Relaxed structures from a DFT study of these cases:
- bis(cyclopentadienyl)dimethylhafnium adsorbed on a full inhibitor layer of acetic acid (bound by AcOH + OH* → C2H3O2* + H2O; 3.4 per nm²), less one molecule per cell, on amorphous SiO2 with 4.1 OH per nm²
- the reaction O-H* + HfCp2Me2 → O-Hf(C5H5)2Me* + CH4 (HfCp2Me2 = bis(cyclopentadienyl)dimethylhafnium) at a full inhibitor layer of acetic acid (bound by AcOH + OH* → C2H3O2* + H2O; 3.4 per nm²), less one molecule per cell, on amorphous SiO2 with 4.1 OH per nm²
- the reaction [C2H3O2]* + HfCp2Me2 → Me* + [C2H3O2]Hf(C5H5)2Me (HfCp2Me2 = bis(cyclopentadienyl)dimethylhafnium) at a full inhibitor layer of acetic acid (bound by AcOH + OH* → C2H3O2* + H2O; 3.4 per nm²), less one molecule per cell, on amorphous SiO2 with 4.1 OH per nm²
- the reaction O-H* + HfCp2Me2 → O-Hf(C5H5)2Me* + CH4 (HfCp2Me2 = bis(cyclopentadienyl)dimethylhafnium) at a full inhibitor layer of acetic acid (bound by AcOH + OH* → C2H3O2* + H2O; 3.4 per nm²) on amorphous SiO2 with 4.1 OH per nm²
- the reaction [C2H3O2]* + HfCp2Me2 → Me* + [C2H3O2]Hf(C5H5)2Me (HfCp2Me2 = bis(cyclopentadienyl)dimethylhafnium) at a full inhibitor layer of acetic acid (bound by AcOH + OH* → C2H3O2* + H2O; 3.4 per nm²) on amorphous SiO2 with 4.1 OH per nm²
- bis(cyclopentadienyl)dimethylhafnium adsorbed on a full inhibitor layer of acetic acid (bound by AcOH + OH* → C2H3O2* + H2O; 3.4 per nm²) on amorphous SiO2 with 4.1 OH per nm²

They can include metastable forms and reference structures, such as a clean host or a free molecule. Learned potentials proposed many of the starting structures, and made any amorphous part.

A slab (C8H20O64Si29), relaxed in r2SCAN+rVV10 with the first 34 atoms held:
121
Lattice="12.0481 0 0 -0.1842 12.0409 0 0 0 27.5" pbc="T T F"
H 6.495 8.504 6
H 1.397 2.37 6.221
H 5.891 4.253 6.189
H 11.44 11.547 6.235
O 0.269 11.591 6.618
O 0.771 2.226 6.933
O 8.161 3.645 7.092
H 10.633 4.226 7.212
Si 6.606 3.958 7.436
Si 6.571 8.685 7.449
Si 0.771 0.764 7.654
O 7.192 10.182 7.743
H 2.94 4.14 7.884
Si 9.444 3.98 8.027
O 5.941 2.668 8.148
O 7.549 7.546 8.092
O 5.076 8.57 8.086
O 2.237 0.405 8.21
O 6.488 5.182 8.481
O 9.145 0.083 8.704
O 11.695 0.874 8.784
O 9.067 5.368 8.81
O 3.884 10.753 8.875
O 9.703 2.679 8.951
Si 7.654 6.183 8.968
Si 7.948 10.878 9
Si 3.326 0.06 9.347
Si 10.2 1.178 9.301
Si 4.285 9.267 9.312
O 8.806 9.659 9.647
O 2.968 8.441 9.835
O 6.863 11.426 10.101
O 5.329 9.28 10.562
O 2.308 11.819 10.685
Si 3.002 4.298 9.327
O 3.009 5.893 9.467
O 4.472 1.164 9.662
Si 5.352 2.522 9.656
O 4.369 3.747 9.988
O 1.791 3.58 10.132
O 7.313 6.462 10.518
Si 2.846 7.023 10.579
O 6.54 2.665 10.758
O 10.339 1.101 10.906
Si 9.2 9.494 11.219
O 1.406 6.776 11.287
O 10.682 10.026 11.5
O 11.743 3.276 11.571
O 4.131 7.039 11.587
Si 1.314 3.31 11.66
O 9.014 7.98 11.737
Si 7.1 11.496 11.713
O 9.049 3.184 11.759
Si 10.459 2.367 11.925
Si 4.974 8.403 11.926
Si 7.598 2.478 11.963
Si 7.678 7.09 11.951
Si 2.007 0.287 12.135
O 7.896 0.897 12.052
O 8.187 10.387 12.094
O 1.973 1.92 12.21
O 0.322 11.818 12.356
O 6.411 7.947 12.519
O 1.755 4.57 12.611
O 5.869 11.283 12.746
Si 1.218 6.104 12.763
Si 11.411 10.619 12.814
O 4.001 9.255 12.891
O 8.003 5.928 13.017
O 2.746 11.607 13.256
O 10.729 1.826 13.414
O 7.045 2.884 13.44
O 11.753 6.063 13.378
O 0.203 9.359 13.378
O 1.953 7.233 13.687
H 5.407 5.198 13.832
O 10.373 11.272 13.892
Si 3.36 10.28 13.972
Si 1.144 8.482 14.362
Si 5.885 11.394 14.389
Si 10.23 0.721 14.481
Si 8.543 5.698 14.516
O 9.173 4.211 14.609
O 8.662 1.057 14.734
Si 7.321 1.945 14.747
H 4.097 6.067 14.692
O 6.097 0.903 14.805
C 5.056 5.566 14.798
Si 11.305 6.481 14.892
O 9.72 6.763 14.901
O 2.265 9.508 14.895
O 7.165 10.506 14.915
O 4.525 10.768 14.959
H 9.653 3.974 15.415
H 4.949 4.69 15.443
C 6.065 6.492 15.387
O 0.103 7.774 15.405
O 1.649 5.022 15.534
O 7.311 5.902 15.561
O 5.879 7.616 15.747
H 9.411 9.556 15.681
O 10.986 0.861 15.903
O 11.511 5.224 15.968
O 7.159 2.834 16.129
C 0.684 4.657 16.159
C 7.605 10.55 16.207
H 8.183 8.545 16.427
H 10.495 1.421 16.522
C 8.656 9.529 16.467
H 0.435 2.625 16.628
O 7.162 11.34 17.002
O 9.197 2.853 17.082
C 7.998 3.047 17.148
C 0.667 3.553 17.16
H 9.103 9.693 17.443
H 1.654 3.449 17.603
H 11.948 3.708 17.915
H 6.846 4.543 18.086
C 7.296 3.584 18.348
H 6.487 2.91 18.628
H 7.994 3.71 19.169

A slab (C8H20O64Si29), relaxed in r2SCAN+rVV10 with the first 34 atoms held:
121
Lattice="12.0481 0 0 -0.1842 12.0409 0 0 0 27.5" pbc="T T F"
H 6.495 8.504 6
H 1.397 2.37 6.221
H 5.891 4.253 6.189
H 11.44 11.547 6.235
O 0.269 11.591 6.618
O 0.771 2.226 6.933
O 8.161 3.645 7.092
H 10.633 4.226 7.212
Si 6.606 3.958 7.436
Si 6.571 8.685 7.449
Si 0.771 0.764 7.654
O 7.192 10.182 7.743
H 2.94 4.14 7.884
Si 9.444 3.98 8.027
O 5.941 2.668 8.148
O 7.549 7.546 8.092
O 5.076 8.57 8.086
O 2.237 0.405 8.21
O 6.488 5.182 8.481
O 9.145 0.083 8.704
O 11.695 0.874 8.784
O 9.067 5.368 8.81
O 3.884 10.753 8.875
O 9.703 2.679 8.951
Si 7.654 6.183 8.968
Si 7.948 10.878 9
Si 3.326 0.06 9.347
Si 10.2 1.178 9.301
Si 4.285 9.267 9.312
O 8.806 9.659 9.647
O 2.968 8.441 9.835
O 6.863 11.426 10.101
O 5.329 9.28 10.562
O 2.308 11.819 10.685
Si 3.01 4.296 9.326
O 3.032 5.893 9.449
O 4.47 1.161 9.657
Si 5.353 2.514 9.655
O 4.374 3.742 9.99
O 1.796 3.603 10.145
O 7.314 6.453 10.524
Si 2.862 7.018 10.561
O 6.532 2.629 10.766
O 10.323 1.096 10.905
O 1.41 6.789 11.246
Si 9.197 9.479 11.22
O 11.718 3.279 11.524
O 10.672 10.021 11.521
O 4.138 7.028 11.577
O 9.021 3.179 11.746
Si 1.285 3.312 11.659
O 9.01 7.964 11.737
Si 7.098 11.476 11.713
Si 10.438 2.375 11.909
Si 4.973 8.399 11.917
Si 7.587 2.451 11.974
Si 7.673 7.077 11.963
Si 1.991 0.284 12.135
O 7.894 0.87 12.088
O 8.176 10.361 12.093
O 1.948 1.921 12.204
O 0.309 11.812 12.361
O 6.405 7.948 12.522
O 1.683 4.581 12.627
Si 1.159 6.125 12.704
O 5.861 11.233 12.733
Si 11.382 10.633 12.84
O 3.98 9.232 12.88
O 7.987 5.932 13.051
O 11.676 6.166 13.257
O 2.734 11.596 13.253
O 10.712 1.862 13.396
O 0.174 9.37 13.413
O 7.036 2.848 13.45
O 1.908 7.184 13.7
O 10.334 11.303 13.896
Si 3.342 10.264 13.96
H 5.595 4.722 14.118
H 5.142 6.413 14.225
Si 1.115 8.463 14.366
Si 5.893 11.34 14.375
Si 10.291 0.773 14.51
Si 8.512 5.692 14.557
O 9.095 4.198 14.679
O 6.146 0.839 14.785
Si 7.331 1.926 14.77
C 5.191 5.481 14.79
Si 11.296 6.449 14.824
O 8.729 1.123 14.854
O 9.717 6.731 14.934
O 2.263 9.47 14.885
O 7.166 10.442 14.912
O 4.526 10.722 14.944
H 4.198 5.195 15.122
O 0.081 7.734 15.401
H 9.217 3.872 15.606
O 11.775 5.084 15.595
O 7.375 6.03 15.68
H 9.465 9.629 15.721
O 11.212 0.862 15.816
C 6.087 5.66 15.972
O 7.044 2.814 16.121
H 11.43 1.724 16.211
C 7.594 10.513 16.211
H 8.292 8.529 16.418
C 8.692 9.544 16.483
C 11.678 4.543 16.835
O 11.915 3.375 16.987
O 7.104 11.278 17
O 5.764 5.548 17.119
C 7.777 3.009 17.235
O 8.938 3.363 17.173
H 9.101 9.718 17.473
H 10.268 5.863 17.711
C 11.276 5.492 17.917
H 11.947 6.352 17.931
H 6.633 1.758 18.481
C 7.013 2.781 18.484
H 6.155 3.455 18.488
H 11.281 4.984 18.876
H 7.643 2.958 19.35

A slab (C20H36HfO64Si29), relaxed in r2SCAN+rVV10 with the first 34 atoms held:
150
Lattice="12.0481 0 0 -0.1842 12.0409 0 0 0 30" pbc="T T F"
H 6.495 8.504 6
H 1.397 2.37 6.221
H 5.891 4.253 6.189
H 11.44 11.547 6.235
O 0.269 11.591 6.618
O 0.771 2.226 6.933
O 8.161 3.645 7.092
H 10.633 4.226 7.212
Si 6.606 3.958 7.436
Si 6.571 8.685 7.449
Si 0.771 0.764 7.654
O 7.192 10.182 7.744
H 2.94 4.14 7.884
Si 9.444 3.98 8.027
O 5.941 2.668 8.148
O 7.549 7.546 8.092
O 5.076 8.57 8.086
O 2.237 0.405 8.21
O 6.488 5.182 8.481
O 9.145 0.083 8.704
O 11.695 0.874 8.784
O 9.067 5.368 8.81
O 3.884 10.753 8.875
O 9.703 2.679 8.951
Si 7.654 6.183 8.968
Si 7.948 10.878 9.001
Si 3.326 0.06 9.346
Si 10.2 1.178 9.301
Si 4.285 9.267 9.312
O 8.806 9.659 9.647
O 2.968 8.441 9.835
O 6.863 11.426 10.101
O 5.329 9.28 10.562
O 2.308 11.819 10.685
Si 3.005 4.308 9.332
O 2.973 5.899 9.51
O 4.468 1.168 9.663
Si 5.356 2.522 9.662
O 4.377 3.756 9.984
O 1.794 3.593 10.136
O 7.277 6.477 10.504
Si 2.819 7.039 10.613
O 6.531 2.637 10.788
O 10.337 1.099 10.904
Si 9.19 9.478 11.223
O 1.387 6.812 11.36
O 11.734 3.29 11.543
O 10.657 10.027 11.529
O 4.108 7.058 11.617
O 9.054 3.176 11.739
Si 1.3 3.325 11.656
O 8.999 7.957 11.724
Si 7.11 11.486 11.711
Si 10.466 2.365 11.926
Si 7.651 7.083 11.941
Si 4.97 8.416 11.927
Si 7.618 2.459 11.977
Si 1.972 0.304 12.106
O 7.915 0.875 12.084
O 8.167 10.355 12.103
O 1.969 1.935 12.188
O 0.279 11.868 12.303
O 6.401 7.958 12.529
O 1.727 4.576 12.635
O 5.876 11.262 12.741
Si 1.183 6.103 12.824
Si 11.408 10.655 12.817
O 4.014 9.279 12.9
O 7.937 5.888 12.977
O 2.695 11.613 13.233
O 0.305 9.419 13.283
O 10.76 1.849 13.409
O 7.135 2.854 13.479
O 11.758 6.005 13.533
O 1.923 7.194 13.789
O 10.419 11.302 13.938
Si 3.339 10.311 13.953
H 5.625 4.71 14.095
Si 1.134 8.526 14.347
H 4.928 6.293 14.41
Si 5.892 11.377 14.373
Si 8.54 5.736 14.462
Si 10.405 0.78 14.577
H 2.224 1.37 14.56
O 9.292 4.322 14.599
O 9.62 6.941 14.731
O 6.223 0.861 14.809
Si 7.435 1.919 14.789
O 8.83 1.124 14.907
C 5.181 5.334 14.871
Si 11.193 6.621 14.944
O 2.294 9.5 14.888
O 4.48 10.855 14.943
H 0.693 3.531 15.027
O 7.025 10.397 15.038
H 4.277 4.874 15.264
C 2.248 1.989 15.436
O -0.001 7.95 15.352
H 9.395 3.985 15.521
O 7.406 5.953 15.614
C 1.454 3.131 15.682
O 11.336 0.965 15.85
C 6.145 5.576 15.986
O 7.143 2.828 16.127
O 11.384 5.625 16.234
H 7.519 8.245 16.343
H 9.695 9.424 16.288
C 7.061 10.326 16.42
H 1.944 11.184 16.456
C 3.069 1.766 16.563
H 3.784 0.966 16.672
H 5.852 8.636 16.716
C 6.889 8.93 16.905
H 10.427 10.894 16.943
C 1.771 3.609 16.973
O 9.049 3.471 17.086
O 7.18 11.31 17.098
C 7.907 3.072 17.201
O 5.89 5.515 17.157
H 9.54 7.301 17.242
C 10.131 9.875 17.179
Hf 0.656 1.397 17.281
C 1.471 11.435 17.403
C 2.77 2.761 17.515
H 1.338 4.468 17.458
H 11.009 9.303 17.471
C 11.228 6.015 17.556
H 0.757 10.643 17.639
H 9.153 5.698 17.828
C 9.869 6.516 17.919
H 7.089 8.865 17.971
H 9.406 9.888 17.99
H 2.256 11.392 18.165
H 9.749 1.035 18.258
O 0.084 5.883 18.328
H 6.935 1.771 18.533
C 7.212 2.827 18.489
H 3.224 2.865 18.489
H 6.293 3.415 18.505
H 10.807 3.49 18.583
C 10.677 1.272 18.756
C 11.249 2.563 18.9
H 9.886 6.884 18.941
C 11.576 0.337 19.3
H 7.856 3.088 19.324
H 11.265 11.308 19.313
C 0.437 2.415 19.575
C 0.651 1.043 19.8
H 1.1 3.223 19.841
H 1.518 0.598 20.263

A slab (C19H32HfO64Si29), relaxed in r2SCAN+rVV10 with the first 34 atoms held:
145
Lattice="12.0481 0 0 -0.1842 12.0409 0 0 0 30" pbc="T T F"
H 6.495 8.504 6
H 1.397 2.37 6.221
H 5.891 4.253 6.189
H 11.44 11.547 6.235
O 0.269 11.591 6.618
O 0.771 2.226 6.933
O 8.161 3.645 7.092
H 10.633 4.226 7.212
Si 6.606 3.958 7.436
Si 6.571 8.685 7.449
Si 0.771 0.764 7.654
O 7.192 10.182 7.744
H 2.94 4.14 7.884
Si 9.444 3.98 8.027
O 5.941 2.668 8.148
O 7.549 7.546 8.092
O 5.076 8.57 8.086
O 2.237 0.405 8.21
O 6.488 5.182 8.481
O 9.145 0.083 8.704
O 11.695 0.874 8.784
O 9.067 5.368 8.81
O 3.884 10.753 8.875
O 9.703 2.679 8.951
Si 7.654 6.183 8.968
Si 7.948 10.878 9.001
Si 3.326 0.06 9.346
Si 10.2 1.178 9.301
Si 4.285 9.267 9.312
O 8.806 9.659 9.647
O 2.968 8.441 9.835
O 6.863 11.426 10.101
O 5.329 9.28 10.562
O 2.308 11.819 10.685
Si 3.005 4.295 9.332
O 2.99 5.891 9.474
O 4.469 1.166 9.662
Si 5.358 2.519 9.659
O 4.378 3.75 9.987
O 1.801 3.584 10.156
O 7.292 6.474 10.509
Si 2.843 7.024 10.584
O 6.546 2.641 10.764
O 10.34 1.096 10.907
Si 9.195 9.486 11.223
O 1.409 6.788 11.315
O 10.666 10.034 11.526
O 11.749 3.259 11.579
O 4.135 7.031 11.582
Si 1.315 3.304 11.68
O 9.009 7.966 11.729
Si 7.1 11.487 11.712
O 9.056 3.169 11.762
Si 10.463 2.349 11.947
Si 7.665 7.085 11.945
Si 4.978 8.396 11.914
Si 7.609 2.461 11.97
Si 1.997 0.287 12.129
O 7.906 0.877 12.077
O 8.166 10.361 12.096
O 1.991 1.919 12.224
O 0.306 11.846 12.357
O 6.41 7.957 12.524
O 1.745 4.565 12.645
O 5.859 11.27 12.733
Si 1.196 6.097 12.777
Si 11.397 10.647 12.834
O 4 9.237 12.88
O 7.953 5.903 12.993
O 2.741 11.588 13.237
O 0.257 9.398 13.339
O 10.73 1.823 13.435
O 7.062 2.865 13.446
O 11.743 6.031 13.41
O 1.928 7.185 13.752
O 10.365 11.286 13.923
Si 3.364 10.27 13.95
H 5.635 4.811 14.076
H 4.954 6.403 14.381
Si 1.134 8.495 14.355
Si 5.89 11.384 14.372
Si 8.523 5.736 14.49
Si 10.296 0.753 14.572
O 9.178 4.276 14.633
O 6.135 0.879 14.796
O 8.716 1.109 14.847
Si 7.342 1.946 14.769
C 5.187 5.441 14.845
O 9.669 6.865 14.779
Si 11.242 6.534 14.884
O 2.299 9.478 14.884
O 7.153 10.471 14.909
O 4.531 10.752 14.943
H 1.987 0.843 15.034
H 4.271 4.992 15.22
O 0.037 7.846 15.362
H 9.306 3.967 15.563
O 7.396 6.062 15.629
H 9.402 9.545 15.804
O 11.1 0.89 15.926
H 1.182 3.198 16.047
O 11.55 5.376 16.007
C 6.131 5.668 15.98
C 2.089 1.157 16.059
O 7.085 2.864 16.102
C 7.55 10.498 16.214
H 8.125 8.466 16.331
H 0.734 10.365 16.346
C 8.567 9.45 16.5
C 1.671 2.4 16.587
O 7.1 11.29 17.003
H 2.833 11.426 17.037
C 2.618 0.383 17.116
O 8.942 3.54 17.143
O 5.857 5.584 17.143
C 7.806 3.117 17.211
H 11.275 10.047 17.206
C 0.208 10.522 17.288
C 11.395 5.453 17.369
H 9.456 6.34 17.488
H 10.789 7.502 17.524
H 8.905 9.536 17.528
Hf 0.151 0.688 17.589
C 10.465 6.516 17.869
C 1.941 2.396 17.972
H 9.106 0.644 18.114
O -0.07 4.674 18.066
H 0.77 9.988 18.061
C 2.521 1.147 18.301
H 6.733 1.814 18.472
C 7.058 2.858 18.466
H 6.161 3.48 18.465
H 1.723 3.208 18.644
C 9.977 0.714 18.748
H 10.424 2.904 18.818
H 10.453 6.492 18.954
C 10.673 1.898 19.113
H 10.212 10.623 19.212
H 2.832 0.829 19.285
H 7.679 3.074 19.329
C 10.475 11.663 19.315
C 11.764 1.523 19.929
C 11.774 0.117 20.035
H 0.431 2.199 20.369
H 0.267 11.561 20.567

A slab (C20H36HfO64Si29), relaxed in r2SCAN+rVV10 with the first 34 atoms held:
150
Lattice="12.0481 0 0 -0.1842 12.0409 0 0 0 30" pbc="T T F"
H 6.495 8.504 6
H 1.397 2.37 6.221
H 5.891 4.253 6.189
H 11.44 11.547 6.236
O 0.269 11.591 6.618
O 0.771 2.226 6.933
O 8.161 3.645 7.092
H 10.633 4.226 7.212
Si 6.606 3.958 7.436
Si 6.571 8.685 7.449
Si 0.771 0.764 7.654
O 7.192 10.182 7.744
H 2.94 4.14 7.884
Si 9.444 3.98 8.027
O 5.941 2.668 8.148
O 7.549 7.546 8.092
O 5.076 8.57 8.086
O 2.237 0.405 8.21
O 6.488 5.182 8.481
O 9.145 0.083 8.704
O 11.695 0.874 8.784
O 9.067 5.368 8.81
O 3.884 10.753 8.875
O 9.703 2.679 8.951
Si 7.654 6.183 8.968
Si 7.948 10.878 9.001
Si 3.326 0.06 9.346
Si 10.2 1.178 9.301
Si 4.285 9.267 9.312
O 8.806 9.659 9.647
O 2.968 8.441 9.835
O 6.863 11.426 10.101
O 5.329 9.28 10.562
O 2.308 11.819 10.685
Si 3.01 4.302 9.327
O 3.024 5.897 9.461
O 4.469 1.163 9.66
Si 5.354 2.517 9.656
O 4.373 3.744 9.989
O 1.795 3.607 10.144
O 7.317 6.452 10.525
Si 2.854 7.023 10.576
O 6.531 2.634 10.771
O 10.327 1.097 10.903
Si 9.198 9.481 11.22
O 1.41 6.783 11.276
O 11.725 3.28 11.535
O 10.671 10.031 11.509
O 4.136 7.036 11.586
O 9.029 3.179 11.749
Si 1.291 3.32 11.659
O 9.016 7.965 11.734
Si 7.101 11.479 11.714
Si 10.443 2.372 11.911
Si 4.979 8.402 11.919
Si 7.592 2.455 11.975
Si 7.682 7.073 11.966
Si 1.989 0.292 12.126
O 7.9 0.874 12.082
O 8.176 10.362 12.096
O 1.959 1.928 12.204
O 0.305 11.832 12.348
O 6.413 7.951 12.518
O 1.703 4.573 12.642
Si 1.162 6.12 12.741
O 5.865 11.249 12.739
Si 11.399 10.631 12.822
O 3.997 9.246 12.886
O 7.992 5.93 13.053
O 2.733 11.609 13.247
O 11.704 6.115 13.338
O 10.722 1.845 13.394
O 0.226 9.379 13.355
O 7.045 2.847 13.454
O 1.923 7.185 13.723
O 10.371 11.294 13.904
H 5.58 4.782 14.025
Si 3.339 10.275 13.953
H 5.223 6.492 14.176
Si 1.113 8.473 14.362
Si 5.892 11.353 14.38
Si 10.289 0.763 14.513
Si 8.54 5.701 14.559
H 3.525 1.633 14.731
O 9.132 4.205 14.672
C 5.205 5.543 14.712
O 6.147 0.852 14.799
O 8.728 1.096 14.84
Si 7.347 1.93 14.777
Si 11.315 6.431 14.926
O 9.721 6.754 14.927
O 2.269 9.48 14.879
O 7.149 10.437 14.92
O 4.509 10.76 14.948
H 2.003 2.493 14.964
H 4.187 5.31 15.012
O 0.065 7.8 15.396
C 2.917 2.17 15.462
H 9.272 3.882 15.597
H 11.607 4.074 15.595
O 7.378 5.995 15.675
H 9.424 9.574 15.72
H 3.491 3.02 15.825
O 11.094 0.995 15.875
C 6.083 5.632 15.919
H 12.02 0.706 16.003
C 11.857 5.049 16.015
O 7.091 2.817 16.127
H 0.893 5.104 16.145
C 7.572 10.497 16.223
O 1.632 0.417 16.529
H 8.248 8.514 16.471
C 8.663 9.524 16.499
C 2.6 1.252 16.593
H 11.402 5.117 17.006
O 5.726 5.454 17.049
H 3.271 9.707 17.045
O 7.075 11.261 17.011
C 7.847 2.99 17.238
O 9.01 3.32 17.164
H 0.273 10.001 17.156
H 9.101 9.718 17.473
H 11.187 11.264 17.646
O 3.264 1.28 17.66
C -0.051 10.621 17.999
C 3.224 9.99 18.084
H 4.827 11.516 18.244
H 11.241 1.555 18.428
H 6.742 1.718 18.493
C 7.086 2.755 18.489
H 6.201 3.394 18.482
H 1.438 2.993 18.629
H 11.572 9.944 18.748
C 4.05 10.941 18.723
Hf 1.692 11.879 18.742
H 1.58 8.715 18.87
C 2.328 9.47 19.047
C 11.998 1.446 19.191
C 1.132 2.199 19.293
H 7.709 2.96 19.354
C 3.634 11.052 20.065
C 12.005 0.485 20.233
C 2.567 10.132 20.268
C 1.89 1.701 20.38
H 11.054 11.79 20.416
H 2.851 2.069 20.703
H 4.062 11.705 20.812
C 1.142 0.657 20.978
H 2.048 9.951 21.196
H 1.435 0.088 21.846

A slab (C7H20O62Si29), relaxed in r2SCAN+rVV10 with the first 34 atoms held:
118
Lattice="12.0481 0 0 -0.1842 12.0409 0 0 0 30" pbc="T T F"
H 6.495 8.504 6
H 1.397 2.37 6.221
H 5.891 4.253 6.189
H 11.44 11.547 6.235
O 0.269 11.591 6.618
O 0.771 2.226 6.933
O 8.161 3.645 7.092
H 10.633 4.226 7.212
Si 6.606 3.958 7.436
Si 6.571 8.685 7.449
Si 0.771 0.764 7.654
O 7.192 10.182 7.744
H 2.94 4.14 7.884
Si 9.444 3.98 8.027
O 5.941 2.668 8.148
O 7.549 7.546 8.092
O 5.076 8.57 8.086
O 2.237 0.405 8.21
O 6.488 5.182 8.481
O 9.145 0.083 8.704
O 11.695 0.874 8.784
O 9.067 5.368 8.81
O 3.884 10.753 8.875
O 9.703 2.679 8.951
Si 7.654 6.183 8.968
Si 7.948 10.878 9.001
Si 3.326 0.06 9.346
Si 10.2 1.178 9.301
Si 4.285 9.267 9.312
O 8.806 9.659 9.647
O 2.968 8.441 9.835
O 6.863 11.426 10.101
O 5.329 9.28 10.562
O 2.308 11.819 10.685
Si 3 4.299 9.329
O 3.009 5.894 9.463
O 4.471 1.164 9.661
Si 5.351 2.521 9.655
O 4.367 3.746 9.988
O 1.79 3.599 10.151
O 7.317 6.457 10.524
Si 2.854 7.023 10.576
O 6.533 2.654 10.764
O 10.329 1.093 10.905
Si 9.204 9.481 11.216
O 1.414 6.796 11.287
O 10.688 10.012 11.483
O 11.731 3.266 11.565
O 4.14 7.032 11.58
Si 1.299 3.313 11.672
O 9.011 7.97 11.741
Si 7.103 11.479 11.712
O 9.038 3.172 11.76
Si 10.449 2.357 11.927
Si 4.974 8.402 11.918
Si 7.592 2.462 11.966
Si 7.676 7.08 11.965
Si 2.002 0.291 12.133
O 7.888 0.881 12.063
O 8.197 10.379 12.094
O 1.973 1.925 12.215
O 0.313 11.829 12.338
O 6.41 7.957 12.521
O 1.708 4.575 12.641
Si 1.17 6.12 12.745
O 5.875 11.241 12.745
Si 11.427 10.607 12.791
O 3.985 9.24 12.882
O 7.98 5.934 13.052
O 11.706 6.125 13.33
O 0.265 9.361 13.312
O 2.737 11.603 13.256
O 10.724 1.808 13.409
O 7.04 2.85 13.449
O 1.93 7.169 13.745
O 10.386 11.241 13.879
H 5.628 4.802 14.005
Si 3.341 10.267 13.962
H 5.196 6.485 14.247
Si 1.126 8.471 14.358
Si 5.886 11.352 14.385
Si 10.255 0.691 14.477
Si 8.561 5.676 14.537
O 9.198 4.193 14.571
O 8.685 1.024 14.747
Si 7.331 1.898 14.745
C 5.228 5.509 14.733
O 6.108 0.857 14.8
Si 11.318 6.447 14.914
O 9.719 6.746 14.923
O 2.265 9.483 14.891
O 7.148 10.452 14.94
O 4.522 10.728 14.95
H 4.226 5.217 15.034
H 9.404 3.806 15.447
O 0.047 7.828 15.381
H 11.702 4.099 15.535
O 7.423 5.888 15.693
H 9.457 9.576 15.718
O 11.058 0.797 15.87
C 6.11 5.59 15.938
C 11.869 5.07 16.003
O 7.191 2.777 16.13
H 0.891 5.17 16.2
C 7.635 10.548 16.216
H 8.239 8.526 16.406
H 10.727 1.452 16.495
C 8.68 9.522 16.482
O 9.254 2.971 16.979
H 11.356 5.081 16.967
O 7.235 11.379 16.99
O 5.746 5.457 17.071
C 8.051 2.881 17.159
H 9.104 9.669 17.471
C 7.376 2.913 18.478
H 6.649 3.728 18.469
H 6.824 1.981 18.609
H 8.103 3.046 19.272

A molecule (C13H16HfO2), relaxed in r2SCAN+rVV10:
32
C13H16HfO2
C 1.769 -0.331 -3.454
C 1.103 -0.199 -2.122
O -0.103 0.19 -2.041
O 1.707 -0.48 -1.049
H 1.314 -1.166 -3.991
H 2.834 -0.512 -3.339
H 1.591 0.565 -4.046
Hf -0.16 0.048 0.191
C -0.205 1.657 2.101
C 1.085 1.067 2.132
C 1.775 1.47 0.976
C 0.918 2.311 0.222
C -0.293 2.446 0.934
H -0.978 1.542 2.845
H 1.465 0.409 2.899
H 2.761 1.147 0.683
H 1.15 2.768 -0.728
H -1.149 3.023 0.627
C 0.079 -2.472 0.133
C 0.423 -2.027 1.43
C -0.756 -1.521 2.037
C -1.806 -1.62 1.103
C -1.286 -2.206 -0.079
H 0.767 -2.885 -0.588
H 1.402 -2.084 1.878
H -0.833 -1.122 3.036
H -2.823 -1.296 1.251
H -1.835 -2.381 -0.991
C -2.214 0.815 -0.412
H -2.872 1.093 0.419
H -2.734 0.058 -1.007
H -2.098 1.694 -1.052
